Relaxed structures: Fm-3m KCl(100) on P42/mnm SnO2(100)

5 cells of KCl(100) on 6 of SnO2(100), with [031] along [010]; the film is strained by −2.6% and −3.7% in the plane and +0.8% along its normal. The learned potential PET-MAD placed the film on the substrate, for up to three pairs of terminations. DFT then relaxed up to 6 Å on each side of the interface, with the rest of the substrate held and the rest of the film rigid, and the same atoms of each slab alone.

The interface (30 Cl, 30 K, 96 O and 48 Sn atoms), relaxed in r2SCAN+rVV10:
204
Lattice="0 9.5039 0 -9.6145 0 0 0 0 50.4" pbc="T T F"
O -6.41 1.725 6.55
O -3.206 1.725 6.55
O -0.001 1.725 6.55
O -6.41 6.477 6.55
O -3.206 6.477 6.55
O -0.001 6.477 6.55
Sn -8.013 2.321 7.585
Sn -4.808 2.321 7.585
Sn -1.603 2.321 7.585
Sn -8.013 7.073 7.585
Sn -4.808 7.073 7.585
Sn -1.603 7.073 7.585
O -6.41 3.425 8.444
O -3.205 3.425 8.444
O 0 3.425 8.444
O -6.41 8.177 8.444
O -3.205 8.177 8.444
O 0 8.177 8.444
O -8.013 0.973 9.102
O -4.809 0.973 9.102
O -1.604 0.973 9.102
O -8.013 5.725 9.102
O -4.809 5.725 9.102
O -1.604 5.725 9.102
Sn -6.411 0.005 9.986
Sn -3.206 0.005 9.986
Sn -0.001 0.005 9.986
Sn -6.411 4.757 9.986
Sn -3.206 4.757 9.986
Sn -0.001 4.757 9.986
O -8.013 3.822 10.894
O -4.809 3.822 10.894
O -1.604 3.822 10.894
O -8.013 8.574 10.894
O -4.809 8.574 10.894
O -1.604 8.574 10.894
O -6.41 1.451 11.446
O -3.205 1.451 11.446
O 0 1.451 11.446
O -6.41 6.203 11.446
O -3.205 6.203 11.446
O 0 6.203 11.446
Sn -8.012 2.376 12.358
Sn -4.807 2.376 12.358
Sn -1.602 2.376 12.358
Sn -8.012 7.128 12.358
Sn -4.807 7.128 12.358
Sn -1.602 7.128 12.358
O -6.41 3.3 13.282
O -3.205 3.3 13.282
O 0 3.3 13.282
O -6.41 8.052 13.282
O -3.205 8.052 13.282
O 0 8.052 13.282
O -8.012 0.923 13.811
O -4.807 0.923 13.811
O -1.602 0.923 13.811
O -8.012 5.676 13.811
O -4.807 5.676 13.811
O -1.602 5.676 13.811
Sn -6.41 0 14.734
Sn -3.205 0 14.734
Sn 0 0 14.734
Sn -6.41 4.752 14.734
Sn -3.205 4.752 14.734
Sn 0 4.752 14.734
O -8.012 3.828 15.658
O -4.807 3.828 15.658
O -1.602 3.828 15.658
O -8.012 8.58 15.658
O -4.807 8.58 15.658
O -1.602 8.58 15.658
O -6.41 1.452 16.187
O -3.205 1.452 16.187
O 0 1.452 16.187
O -6.41 6.204 16.187
O -3.205 6.204 16.187
O 0 6.204 16.187
Sn -8.012 2.376 17.11
Sn -4.807 2.376 17.11
Sn -1.602 2.376 17.11
Sn -8.012 7.128 17.11
Sn -4.807 7.128 17.11
Sn -1.602 7.128 17.11
O -6.41 3.3 18.034
O -3.205 3.3 18.034
O 0 3.3 18.034
O -6.41 8.052 18.034
O -3.205 8.052 18.034
O 0 8.052 18.034
O -8.012 0.923 18.563
O -4.807 0.923 18.563
O -1.602 0.923 18.563
O -8.012 5.676 18.563
O -4.807 5.676 18.563
O -1.602 5.676 18.563
Sn -6.41 0 19.486
Sn -3.205 0 19.486
Sn 0 0 19.486
Sn -6.41 4.752 19.486
Sn -3.205 4.752 19.486
Sn 0 4.752 19.486
O -8.014 3.83 20.391
O -4.81 3.815 20.37
O -1.602 3.829 20.392
O -8.012 8.565 20.409
O -4.809 8.582 20.41
O -1.603 8.563 20.413
O -6.436 1.438 20.933
O -3.188 1.441 20.93
O -0.001 1.453 20.948
O -6.412 6.191 20.96
O -3.202 6.191 20.959
O -0.009 6.18 20.97
Sn -4.814 2.347 21.798
Sn -8.029 2.405 21.862
Sn -1.591 2.409 21.863
Sn -8.017 7.113 21.874
Sn -4.806 7.134 21.856
Sn -1.607 7.104 21.894
O -6.391 3.341 22.686
O -3.246 3.341 22.672
O -9.61 3.381 22.765
O -6.406 8.083 22.781
O -3.211 8.087 22.782
O -0.003 8.083 22.754
O -8.004 1.038 23.377
O -4.81 1.026 23.355
O -1.603 1.04 23.359
O -8.03 5.798 23.438
O -4.803 5.785 23.368
O -1.632 5.773 23.475
Sn -3.227 4.615 24.216
Sn -6.423 4.692 24.172
Sn -9.606 9.464 24.216
Sn -3.193 9.481 24.247
Sn -6.409 9.462 24.254
Sn -0.025 4.678 24.414
O -1.69 3.723 25.116
O -7.937 3.92 25.21
O -4.852 4.113 25.278
O -8.018 8.864 25.296
O -1.58 8.881 25.279
O -4.795 8.997 25.377
Cl -0.27 5.927 26.581
K -1.337 2.638 27.74
K -6.962 4.408 27.821
K -8.99 8.437 27.897
K -5.169 0.652 28.045
Cl -8.078 1.706 28.026
K -3.3 6.482 27.977
Cl -6.195 7.269 28.058
Cl -4.091 3.551 28.281
Cl -2.298 9.303 28.283
K -8.084 1.578 31.145
Cl -1.315 2.602 31.134
Cl -7.144 4.439 31.112
Cl -3.219 6.358 31.149
Cl -9.033 8.216 31.129
Cl -5.21 0.628 31.221
K -6.133 7.272 31.156
K -4.232 3.489 31.25
K -0.369 5.403 31.301
K -2.296 9.251 31.257
K -5.186 0.642 34.333
Cl -8.07 1.592 34.333
K -1.34 2.542 34.333
Cl -4.225 3.493 34.333
K -7.109 4.443 34.333
Cl -0.379 5.394 34.333
K -3.263 6.344 34.333
Cl -6.148 7.294 34.333
K -9.032 8.245 34.333
Cl -2.302 9.195 34.333
Cl -5.186 0.642 37.477
K -8.07 1.592 37.477
Cl -1.34 2.542 37.477
K -4.225 3.493 37.477
Cl -7.109 4.443 37.477
K -0.379 5.394 37.477
Cl -3.263 6.344 37.477
K -6.148 7.294 37.477
Cl -9.032 8.245 37.477
K -2.302 9.195 37.477
K -5.176 0.645 40.619
Cl -8.063 1.595 40.621
K -1.33 2.546 40.619
Cl -4.217 3.496 40.621
K -7.099 4.446 40.619
Cl -0.371 5.397 40.621
K -3.253 6.347 40.619
Cl -6.14 7.297 40.621
K -9.022 8.248 40.619
Cl -2.294 9.198 40.621
K -8.066 1.592 43.737
K -4.221 3.493 43.737
K -0.375 5.393 43.737
K -6.144 7.294 43.737
K -2.298 9.195 43.737
Cl -5.183 0.641 43.763
Cl -1.337 2.542 43.763
Cl -7.106 4.443 43.763
Cl -3.26 6.344 43.763
Cl -9.029 8.245 43.763

The strained slab of Fm-3m KCl(100) alone (30 Cl and 30 K atoms), relaxed in r2SCAN+rVV10:
60
Lattice="0 9.5039 0 -9.6145 0 0 0 0 28.8" pbc="T T F"
Cl -8.083 1.552 6.545
Cl -0.392 5.356 6.542
Cl -2.318 9.156 6.547
K -5.201 0.594 6.568
K -1.348 2.504 6.574
Cl -4.243 3.454 6.552
K -7.128 4.404 6.582
K -3.279 6.303 6.581
Cl -6.165 7.253 6.55
K -9.046 8.204 6.576
Cl -5.202 0.592 9.684
K -8.085 1.548 9.684
Cl -1.357 2.497 9.687
K -4.238 3.446 9.688
Cl -7.13 4.397 9.691
K -0.389 5.346 9.681
Cl -3.276 6.297 9.69
K -6.16 7.245 9.688
Cl -9.045 8.198 9.689
K -2.312 9.152 9.684
K -5.209 0.601 12.828
Cl -8.094 1.551 12.828
K -1.363 2.501 12.828
Cl -4.248 3.452 12.828
K -7.132 4.402 12.828
Cl -0.402 5.353 12.828
K -3.286 6.303 12.828
Cl -6.171 7.253 12.828
K -9.055 8.204 12.828
Cl -2.325 9.154 12.828
Cl -5.209 0.601 15.972
K -8.094 1.551 15.972
Cl -1.363 2.501 15.972
K -4.248 3.452 15.972
Cl -7.132 4.402 15.972
K -0.402 5.353 15.972
Cl -3.286 6.303 15.972
K -6.171 7.253 15.972
Cl -9.055 8.204 15.972
K -2.325 9.154 15.972
K -5.199 0.604 19.114
Cl -8.086 1.554 19.116
K -1.353 2.505 19.114
Cl -4.24 3.455 19.116
K -7.122 4.405 19.114
Cl -0.395 5.356 19.116
K -3.276 6.306 19.114
Cl -6.163 7.256 19.116
K -9.045 8.207 19.114
Cl -2.317 9.157 19.116
K -8.089 1.551 22.232
K -4.244 3.451 22.232
K -0.398 5.352 22.232
K -6.167 7.253 22.232
K -2.321 9.154 22.232
Cl -5.206 0.6 22.258
Cl -1.36 2.501 22.258
Cl -7.129 4.402 22.258
Cl -3.283 6.303 22.258
Cl -9.052 8.204 22.258
